Relaxed surfaces of HoAl3Cl12 (P3112)

Miller indices refer to the conventional cell with roughly a = 10.6 Å, c = 15.7 Å. A slab's termination, or an adsorbate's site, needn't be the most stable one. Unless it was free, the lattice is the bulk crystal's, which may come from another functional.

A (10-10) slab (18 Al, 72 Cl and 6 Ho atoms), relaxed in r2SCAN+rVV10 with the first 71 atoms held:
96
Lattice="10.3235 0 0 0 15.2862 0 0 0 37.6713" pbc="T T F"
Cl 5.978 2.32 13.419
Cl 9.403 3.186 13.373
Cl 0.921 12.1 13.373
Cl 4.345 12.966 13.419
Cl 3.059 0.786 13.648
Cl 7.264 14.5 13.648
Cl 2.951 4.31 13.835
Cl 7.372 10.977 13.835
Al 4.063 2.548 14.352
Al 6.26 12.739 14.352
Cl 3.396 7.416 15.063
Cl 6.928 7.871 15.063
Cl 0.353 5.982 15.171
Cl 9.971 9.305 15.171
Al 9.59 4.058 15.262
Al 0.734 11.228 15.262
Al 5.162 7.643 16.255
Cl 0.817 3 16.435
Cl 7.86 4.354 16.413
Cl 2.463 10.932 16.413
Cl 9.507 12.286 16.435
Cl 4.213 2.775 16.477
Ho 2.551 5.095 16.494
Ho 7.773 10.191 16.494
Cl 6.111 12.511 16.477
Cl 7.746 0.741 16.61
Cl 2.577 14.545 16.61
Cl 5.054 5.881 17.477
Cl 5.27 9.405 17.477
Cl 1.734 7.191 18.025
Cl 8.589 8.095 18.025
Al 7.614 1.038 18.684
Al 2.709 14.249 18.684
Cl 2.597 4.209 19.059
Cl 7.726 11.077 19.059
Cl 9.406 2.096 19.44
Cl 0.918 13.191 19.44
Cl 5.885 1.91 19.466
Cl 4.439 13.377 19.466
Cl 2.245 0.886 19.67
Cl 8.079 14.4 19.67
Al 1.976 6.133 19.954
Al 8.348 9.153 19.954
Ho 0 0 20.912
Cl 0.114 5.836 20.877
Cl 10.209 9.45 20.877
Cl 3.518 7.005 21.061
Cl 6.805 8.281 21.061
Cl 4.241 3.186 22.313
Cl 6.082 12.1 22.313
Cl 0.817 2.32 22.359
Cl 9.507 12.966 22.359
Cl 8.221 0.786 22.588
Cl 2.103 14.5 22.588
Cl 8.113 4.31 22.775
Cl 2.211 10.977 22.775
Al 9.225 2.548 23.293
Al 1.098 12.739 23.293
Cl 8.558 7.416 24.003
Cl 1.766 7.871 24.003
Cl 5.514 5.982 24.112
Cl 4.809 9.305 24.112
Al 4.428 4.058 24.202
Al 5.896 11.228 24.202
Al 0 7.643 25.195
Cl 5.979 3 25.376
Cl 2.699 4.354 25.353
Ho 7.713 5.095 25.434
Ho 2.611 10.191 25.434
Cl 7.625 10.932 25.353
Cl 4.345 12.286 25.376
Cl 2.42 0.568 7.652
Cl 7.904 14.719 7.652
Al 2.366 0.855 9.709
Al 7.957 14.431 9.709
Cl 4.197 1.969 10.382
Cl 6.127 13.317 10.382
Cl 0.71 1.783 10.584
Cl 9.613 13.503 10.584
Cl 7.412 1.009 10.776
Cl 2.911 14.277 10.776
Ho 5.162 0 11.904
Cl 9.383 2.736 25.419
Cl 0.941 12.55 25.419
Cl 10.216 5.871 26.403
Cl 0.108 9.415 26.403
Cl 6.927 7.205 26.908
Cl 3.396 8.081 26.908
Cl 7.688 4.212 27.974
Cl 2.636 11.075 27.974
Al 6.898 6.119 28.852
Al 3.425 9.167 28.852
Cl 4.916 5.776 29.424
Cl 5.408 9.511 29.424
Cl 8.316 6.915 30.145
Cl 2.007 8.371 30.145

A (2-1-12) slab (27 Al, 108 Cl and 9 Ho atoms), relaxed in r2SCAN+rVV10 with the first 84 atoms held:
144
Lattice="17.8808 0 0 0 18.4456 0 0 0 31.6589" pbc="T T F"
Cl 16.455 10.544 11.948
Cl 10.092 10.365 12.132
Ho 7.433 11.24 12.24
Cl 7.449 8.387 12.318
Al 3.972 12.422 12.344
Cl 1.614 8.712 12.572
Cl 15.39 16.179 12.627
Cl 5.902 13.434 12.736
Cl 10.279 3.728 12.855
Cl 17.804 13.979 13.142
Al 14.184 3.18 13.216
Cl 4.461 6.734 13.22
Al 17.605 9.33 13.215
Cl 16.257 3.5 13.273
Cl 11.806 14.388 13.271
Cl 7.491 0.639 13.474
Cl 4.257 3.189 13.473
Cl 10.508 7.022 13.527
Cl 1.567 1.202 13.854
Cl 13.197 5.035 13.908
Cl 16.432 7.585 13.908
Cl 7.316 4.724 14.108
Cl 2.866 12.282 14.11
Cl 13.401 1.49 14.162
Al 5.243 5.044 14.165
Cl 8.864 12.69 14.239
Al 8.665 17.34 14.166
Cl 1.339 4.496 14.527
Cl 14.842 13.236 14.645
Cl 6.45 10.491 14.754
Cl 10.554 17.958 14.81
Cl 11.99 10.329 14.913
Al 12.913 14.248 15.037
Ho 16.373 15.429 15.141
Cl 16.39 18.282 15.063
Cl 17.696 10.316 15.192
Cl 1.152 16.304 15.25
Al 0.634 18.387 15.314
Cl 4.487 0.417 15.417
Cl 7.514 16.126 15.434
Cl 13.808 16.19 15.599
Ho 3.015 2.668 15.829
Al 7.672 11.89 15.829
Cl 13.808 7.591 16.06
Cl 4.487 4.918 16.242
Cl 7.514 7.655 16.225
Al 0.634 5.394 16.345
Cl 1.152 7.476 16.409
Ho 16.373 8.351 16.518
Cl 17.696 13.465 16.467
Cl 16.39 5.499 16.596
Al 12.913 9.533 16.621
Cl 11.99 13.452 16.746
Cl 10.554 5.823 16.849
Cl 6.45 13.29 16.905
Cl 14.842 10.545 17.014
Cl 1.339 0.84 17.132
Cl 8.864 11.091 17.42
Al 5.243 0.291 17.494
Cl 13.401 3.845 17.497
Al 8.665 6.441 17.492
Cl 2.866 11.499 17.549
Cl 7.316 0.611 17.551
Cl 13.197 0.301 17.751
Cl 1.567 4.133 17.805
Cl 16.432 16.196 17.751
Cl 10.508 16.759 18.132
Cl 4.257 2.146 18.186
Cl 7.491 4.696 18.185
Cl 16.257 1.835 18.386
Al 14.184 2.155 18.442
Cl 11.806 9.393 18.388
Al 17.605 14.451 18.444
Cl 4.461 17.046 18.439
Cl 17.804 9.801 18.516
Cl 10.279 1.607 18.804
Cl 5.902 10.347 18.923
Cl 15.39 7.602 19.031
Cl 1.614 15.069 19.087
Al 3.972 11.359 19.315
Cl 7.449 15.393 19.34
Ho 7.433 12.54 19.419
Cl 10.092 13.416 19.527
Cl 16.455 13.237 19.711
Cl 7.808 13.343 7.544
Cl 3.077 17.185 8.474
Cl 7.71 18.171 8.496
Cl 10.683 11.397 8.56
Cl 14.084 9.47 8.901
Al 8.779 12.162 8.955
Cl 13.212 6.05 9.21
Cl 10.515 4.039 9.584
Cl 7.456 10.505 9.637
Cl 17.229 15.105 9.605
Al 14.431 7.74 10.002
Cl 10.165 7.308 10.249
Cl 16.382 7.052 10.333
Al 3.774 17.245 10.433
Cl 2.992 13.297 10.708
Cl 5.634 16.119 10.74
Cl 7.434 2.719 10.766
Cl 4.694 0.753 10.944
Cl 8.756 13.2 10.923
Ho 7.295 18.288 10.87
Cl 10.109 0.713 10.965
Al 9.564 2.767 11.048
Cl 13.457 3.304 11.14
Ho 11.939 5.545 11.542
Al 16.947 15.128 11.611
Cl 4.855 10.483 11.768
Cl 13.35 7.825 11.947
Cl 2.274 16.747 11.882
Al 9.571 8.284 12.071
Cl 8.727 16.351 12.173
Cl 8.727 7.43 19.486
Al 9.571 15.497 19.587
Cl 13.35 15.956 19.711
Cl 2.274 7.033 19.777
Cl 4.855 13.298 19.891
Al 16.947 8.652 20.048
Ho 11.939 18.236 20.117
Cl 13.457 2.031 20.519
Al 9.564 2.568 20.611
Cl 4.694 4.582 20.714
Cl 10.109 4.622 20.694
Cl 8.756 10.581 20.736
Ho 7.295 5.493 20.789
Cl 7.434 2.616 20.893
Cl 5.634 7.662 20.919
Cl 2.992 10.484 20.951
Al 3.774 6.536 21.226
Cl 16.382 16.729 21.326
Cl 10.165 16.472 21.41
Al 14.431 16.04 21.657
Cl 7.456 13.276 22.022
Cl 10.515 1.296 22.075
Cl 17.229 8.676 22.054
Cl 13.212 17.73 22.449
Al 8.779 11.618 22.703
Cl 14.084 14.311 22.758
Cl 10.683 12.383 23.099
Cl 7.71 5.61 23.163
Cl 3.077 6.596 23.185
Cl 7.808 10.438 24.115

A (10-11) slab (18 Al, 72 Cl and 6 Ho atoms), relaxed in r2SCAN+rVV10 with the first 56 atoms held:
96
Lattice="10.3235 0 0 5.1617 17.7087 0 0 0 33.0944" pbc="T T F"
Cl 7.406 11.596 12.342
Cl 7.372 5.543 12.399
Cl 11.244 6.746 12.568
Cl 9.971 3.425 12.709
Cl 11.046 12.582 12.683
Al 5.162 1.444 12.805
Cl 4.244 12.756 12.754
Cl 4.345 7.47 13.045
Ho 5.162 10.203 12.967
Cl 10.215 17.014 12.97
Cl 7.759 14.773 13.492
Al 6.26 6.802 13.735
Al 11.057 5.04 13.758
Cl 7.264 8.679 14.017
Cl 1.734 0.16 14.105
Ho 7.773 3.522 14.298
Cl 8.589 0.94 14.561
Cl 2.463 4.203 14.602
Cl 5.27 2.348 14.75
Cl 3.059 10.036 14.81
Al 7.137 15.981 15.236
Cl 9.507 5.361 15.305
Cl 5.978 11.476 15.387
Cl 6.111 5.533 15.455
Cl 9.403 12.246 15.784
Cl 5.276 15.259 15.883
Al 4.063 11.201 16.308
Cl 2.577 7.222 16.597
Cl 8.68 16.175 16.632
Al 8.348 0.879 16.761
Cl 13.274 12.983 16.751
Cl 7.726 2.992 16.959
Cl 7.746 8.501 17.345
Cl 11.967 17.277 17.276
Cl 10.209 0.67 17.707
Al 9.59 12.045 17.855
Al 2.709 5.919 18.237
Cl 4.213 10.324 18.257
Cl 11.14 10.539 18.334
Cl 11.241 4.624 18.355
Cl 4.439 4.771 18.472
Cl 10.676 13.752 18.748
Cl 7.86 11.72 18.998
Cl 8.079 5.552 19.164
Al 7.614 7.711 19.284
Ho 12.874 12.319 19.443
Cl 13.719 15.044 19.379
Cl 6.928 15.437 19.609
Cl 2.211 1.029 20.116
Cl 2.245 7.082 20.059
Cl 6.082 2.233 20.285
Cl 5.885 8.068 20.4
Cl 9.971 16.62 20.426
Cl 9.406 8.242 20.471
Al 5.162 14.639 20.522
Cl 5.054 12.501 20.688
Cl 11.294 15.411 7.505
Cl 14.773 16.631 7.744
Cl 7.5 11.908 8.854
Al 10.797 15.898 9.444
Cl 9.534 17.682 9.559
Cl 12.884 13.124 9.688
Al 14.868 16.513 9.802
Al 7.813 10.565 10.432
Cl 9.615 9.512 10.502
Cl 6.085 9.181 10.605
Cl 9.454 14.688 10.62
Cl 5.915 15.033 10.611
Cl 12.748 16.464 10.654
Cl 0.385 0.496 10.776
Cl 13.248 10.057 11.394
Al 12.773 12.188 11.585
Cl 3.29 1.907 11.835
Cl 6.894 2.216 11.816
Ho 7.805 16.806 11.751
Ho 10.307 5.691 20.733
Cl 9.533 2.943 20.777
Cl 12.854 10.306 21.203
Al 5.911 0.52 21.47
Al 1.136 2.323 21.478
Cl 2.194 4.156 21.758
Cl 12.079 13.416 21.771
Ho 7.788 16.714 22.049
Cl 8.553 14.137 22.214
Cl 12.854 17.477 22.266
Cl 5.272 15.551 22.46
Al 12.03 11.506 22.916
Cl 4.397 0.823 23.042
Cl 9.609 5.768 23.045
Cl 0.994 1.028 23.194
Cl 10.05 10.883 23.178
Cl 13.43 11.525 24.448
Al 8.584 14.069 24.442
Cl 7.819 16.162 24.674
Cl 7.158 12.729 25.141
Cl 10.571 14.045 25.097

A (10-12) slab (18 Al, 72 Cl and 6 Ho atoms), relaxed in r2SCAN+rVV10 with the first 46 atoms held:
96
Lattice="10.3235 0 0 0 23.5242 0 0 0 29.9292" pbc="T T F"
Cl 8.221 11.461 12.715
Cl 3.396 21.489 12.864
Cl 2.597 16.368 13.024
Cl 6.928 21.785 13.21
Cl 5.054 18.657 13.266
Cl 7.739 8.217 13.48
Cl 0.817 12.632 13.733
Al 5.162 20.731 13.812
Cl 6.079 5.187 14.288
Cl 9.601 5.287 14.447
Cl 4.241 13.23 14.36
Cl 9.971 22.635 14.37
Al 9.225 12.071 14.512
Al 7.871 6.449 14.601
Cl 2.584 9.18 14.606
Cl 1.734 19.092 14.618
Cl 7.372 1.212 14.773
Al 1.976 16.938 15.068
Cl 0.921 2.294 15.327
Cl 8.589 19.68 15.305
Cl 2.917 5.797 15.357
Cl 0.114 16.044 15.442
Cl 8.113 13.609 15.515
Al 0.734 0.291 15.891
Cl 5.27 20.947 15.945
Ho 7.773 22.205 15.903
Cl 4.345 2.821 16.015
Cl 9.374 10.603 16.066
Al 2.452 7.797 16.178
Cl 5.979 10.781 16.209
Al 4.428 12.361 16.251
Al 6.26 1.964 16.448
Cl 3.518 16.663 16.45
Cl 2.463 22.748 16.414
Cl 7.406 6.949 16.704
Ho 5.162 5.429 16.838
Cl 2.699 11.679 17.224
Cl 7.264 3.644 17.33
Cl 0.723 7.769 17.35
Cl 6.805 17.493 17.42
Al 8.348 18.9 17.364
Cl 9.507 0.087 17.458
Cl 4.244 7.91 17.474
Cl 6.111 0.201 17.656
Cl 5.514 13.68 17.654
Ho 7.713 12.098 17.84
Cl 6.158 18.768 7.53
Cl 2.318 15.256 7.822
Cl 9.616 20.049 8.197
Cl 4.76 5.904 8.527
Cl 0.989 12.059 8.454
Cl 4.529 12.502 8.492
Cl 0.715 4.745 8.781
Al 2.694 13.444 8.801
Cl 2.181 8.001 8.88
Cl 7.5 15.92 8.904
Cl 8.094 12.481 9.46
Al 5.672 18.599 9.524
Cl 5.977 9.086 9.553
Cl 3.752 2.941 9.726
Ho 2.617 5.402 10.125
Al 5.861 7.056 10.081
Cl 9.502 9.604 10.144
Al 9.738 19.248 10.089
Cl 4.347 20.246 10.129
Cl 0.804 17.582 10.329
Al 7.574 14.397 10.366
Cl 4.384 17.09 10.373
Cl 7.64 6.04 10.522
Al 1.075 8.668 10.564
Cl 7.621 18.84 10.859
Ho 0.038 12.129 10.978
Cl 2.294 13.68 10.965
Cl 1.422 0.662 11.24
Cl 2.067 10.362 11.499
Cl 9.446 14.642 11.53
Al 2.942 2.077 11.574
Cl 0.404 20.492 11.596
Cl 4.371 6.848 11.701
Cl 5.98 14.306 11.711
Cl 0.897 6.951 11.809
Ho 2.677 18.868 11.986
Cl 2.135 3.957 12.38
Cl 4.541 1.347 12.741
Cl 10.094 13.43 18.157
Cl 10.22 18.416 18.164
Cl 7.717 20.834 18.244
Cl 7.864 9.765 19.046
Cl 4.454 4.789 19.08
Al 1.544 12.541 19.121
Cl 2.721 14.046 19.908
Cl 0.99 10.788 20.077
Cl 4.723 10.625 20.16
Cl 7.451 12.736 20.394
Al 6.732 10.644 20.764
Cl 7.361 9.919 22.594
